Relaxed surfaces of ZnSb3Ti2 (P-4m2)

Miller indices refer to the conventional cell with roughly a = 3.8 Å, c = 8.3 Å. A slab's termination, or an adsorbate's site, needn't be the most stable one. Unless it was free, the lattice is the bulk crystal's, which may come from another functional.

A (001) slab (24 Sb, 16 Ti and 8 Zn atoms), relaxed in r2SCAN:
48
Lattice="7.6542 0 0 0 7.6542 0 0 0 29.1946" pbc="T T F"
Sb 0 1.913 7.472
Sb 3.827 1.914 7.472
Sb 0 5.741 7.472
Sb 3.827 5.74 7.472
Ti 1.914 0 8.28
Ti 5.74 0 8.28
Ti 1.913 3.827 8.28
Ti 5.741 3.827 8.28
Zn 0 0 10.468
Zn 3.827 0 10.468
Sb 1.914 1.914 10.483
Sb 5.741 1.914 10.483
Zn 0 3.827 10.468
Zn 3.827 3.827 10.468
Sb 1.914 5.741 10.483
Sb 5.741 5.741 10.483
Ti 0 1.914 12.637
Ti 3.827 1.913 12.637
Ti 0 5.74 12.637
Ti 3.827 5.741 12.637
Sb 1.913 0 13.556
Sb 5.741 0 13.556
Sb 1.914 3.827 13.556
Sb 5.74 3.827 13.556
Sb 0 1.913 15.639
Sb 3.827 1.914 15.639
Sb 0 5.741 15.639
Sb 3.827 5.74 15.639
Ti 1.914 0 16.558
Ti 5.74 0 16.558
Ti 1.913 3.827 16.558
Ti 5.741 3.827 16.558
Zn 0 0 18.727
Zn 3.827 0 18.726
Sb 1.914 1.914 18.712
Sb 5.741 1.914 18.712
Zn 0 3.827 18.726
Zn 3.827 3.827 18.727
Sb 1.914 5.741 18.712
Sb 5.741 5.741 18.712
Ti 0 1.914 20.914
Ti 3.827 1.913 20.914
Ti 0 5.74 20.914
Ti 3.827 5.741 20.914
Sb 1.913 0 21.723
Sb 5.741 0 21.723
Sb 1.914 3.827 21.723
Sb 5.74 3.827 21.723

A (001) slab with H added as an adsorbate (1 H, 24 Sb, 16 Ti and 8 Zn atoms), relaxed in r2SCAN with the first 24 atoms held:
49
Lattice="7.6542 0 0 0 7.6542 0 0 0 29.1946" pbc="T T F"
Sb 0 1.914 6.216
Sb 3.827 1.913 6.216
Sb 0 5.74 6.216
Sb 3.827 5.741 6.216
Ti 1.913 0 7.027
Ti 5.741 0 7.027
Ti 1.914 3.827 7.027
Ti 5.74 3.827 7.027
Zn 0 0 9.21
Zn 3.827 0 9.209
Sb 1.914 1.914 9.231
Sb 5.741 1.914 9.231
Zn 0 3.827 9.209
Zn 3.827 3.827 9.21
Sb 1.914 5.741 9.231
Sb 5.741 5.741 9.231
Ti 0 1.914 11.386
Ti 3.827 1.913 11.386
Ti 0 5.74 11.386
Ti 3.827 5.741 11.386
Sb 1.913 0 12.305
Sb 5.741 0 12.305
Sb 1.914 3.827 12.305
Sb 5.74 3.827 12.305
Sb 0 1.929 14.363
Sb 3.827 1.926 14.383
Sb 0 5.726 14.363
Sb 3.827 5.728 14.383
Ti 1.918 0 15.297
Ti 5.736 0 15.297
Ti 1.922 3.827 15.346
Ti 5.732 3.827 15.346
Zn 0 0 17.265
Zn 3.827 0 17.463
Sb 1.918 1.899 17.487
Sb 5.736 1.899 17.487
Sb 1.918 5.756 17.487
Sb 5.736 5.756 17.487
Zn 0 3.827 17.55
Zn 3.827 3.827 17.559
H 0 0 19
Ti 0 1.747 19.693
Ti 3.827 1.922 19.721
Ti 3.827 5.732 19.721
Ti 0 5.908 19.693
Sb 1.836 3.827 20.411
Sb 5.818 3.827 20.411
Sb 2.025 0 20.795
Sb 5.629 0 20.795

A (001) slab with H added as an adsorbate (1 H, 24 Sb, 16 Ti and 8 Zn atoms), relaxed in r2SCAN with the first 24 atoms held:
49
Lattice="7.6542 0 0 0 7.6542 0 0 0 29.1946" pbc="T T F"
Sb 0 1.914 6.216
Sb 3.827 1.913 6.216
Sb 0 5.74 6.216
Sb 3.827 5.741 6.216
Ti 1.913 0 7.027
Ti 5.741 0 7.027
Ti 1.914 3.827 7.027
Ti 5.74 3.827 7.027
Zn 0 0 9.21
Zn 3.827 0 9.209
Sb 1.914 1.914 9.231
Sb 5.741 1.914 9.231
Zn 0 3.827 9.209
Zn 3.827 3.827 9.21
Sb 1.914 5.741 9.231
Sb 5.741 5.741 9.231
Ti 0 1.914 11.386
Ti 3.827 1.913 11.386
Ti 0 5.74 11.386
Ti 3.827 5.741 11.386
Sb 1.913 0 12.305
Sb 5.741 0 12.305
Sb 1.914 3.827 12.305
Sb 5.74 3.827 12.305
Sb 0.003 1.918 14.381
Sb 3.825 1.918 14.382
Sb 0.003 5.736 14.381
Sb 3.825 5.736 14.382
Ti 1.914 0 15.301
Ti 5.74 0 15.309
Ti 1.913 3.827 15.327
Ti 5.741 3.827 15.3
Zn 3.848 0 17.517
Zn 7.633 0 17.517
Sb 1.914 1.885 17.493
Sb 5.741 1.926 17.45
Zn 0.01 3.827 17.506
Zn 3.817 3.827 17.505
Sb 5.741 5.728 17.45
Sb 1.914 5.769 17.493
Ti 3.84 1.919 19.675
Ti 7.642 1.918 19.675
Ti 3.84 5.735 19.675
Ti 7.642 5.736 19.675
Sb 5.74 0 20.424
Sb 5.741 3.827 20.439
Sb 1.913 3.827 20.505
Sb 1.914 0 20.731
H 1.914 0 22.44

A (001) slab with CH3 added as an adsorbate (1 C, 3 H, 24 Sb, 16 Ti and 8 Zn atoms), relaxed in r2SCAN with the first 24 atoms held:
52
Lattice="7.6542 0 0 0 7.6542 0 0 0 29.1946" pbc="T T F"
Sb 0 1.914 6.216
Sb 3.827 1.913 6.216
Sb 0 5.74 6.216
Sb 3.827 5.741 6.216
Ti 1.913 0 7.027
Ti 5.741 0 7.027
Ti 1.914 3.827 7.027
Ti 5.74 3.827 7.027
Zn 0 0 9.21
Zn 3.827 0 9.209
Sb 1.914 1.914 9.231
Sb 5.741 1.914 9.231
Zn 0 3.827 9.209
Zn 3.827 3.827 9.21
Sb 1.914 5.741 9.231
Sb 5.741 5.741 9.231
Ti 0 1.914 11.386
Ti 3.827 1.913 11.386
Ti 0 5.74 11.386
Ti 3.827 5.741 11.386
Sb 1.913 0 12.305
Sb 5.741 0 12.305
Sb 1.914 3.827 12.305
Sb 5.74 3.827 12.305
Sb 0.003 1.918 14.382
Sb 3.824 1.919 14.382
Sb 0.003 5.737 14.382
Sb 3.825 5.736 14.382
Ti 1.915 0 15.302
Ti 5.74 0.001 15.305
Ti 1.913 3.828 15.329
Ti 5.742 3.827 15.302
Sb 5.741 1.923 17.45
Sb 5.741 5.731 17.449
Zn 3.847 0 17.508
Zn 7.636 0 17.504
Sb 1.914 1.887 17.49
Zn 0.01 3.827 17.506
Zn 3.818 3.827 17.5
Sb 1.914 5.768 17.492
Ti 3.833 1.914 19.673
Ti 7.65 1.906 19.672
Ti 3.836 5.739 19.674
Ti 7.647 5.748 19.673
Sb 5.74 0.001 20.448
Sb 5.746 3.825 20.43
Sb 1.911 3.826 20.518
Sb 1.92 7.652 20.725
C 1.904 0.003 22.907
H 1.162 0.719 23.249
H 2.892 0.285 23.264
H 1.652 6.658 23.254
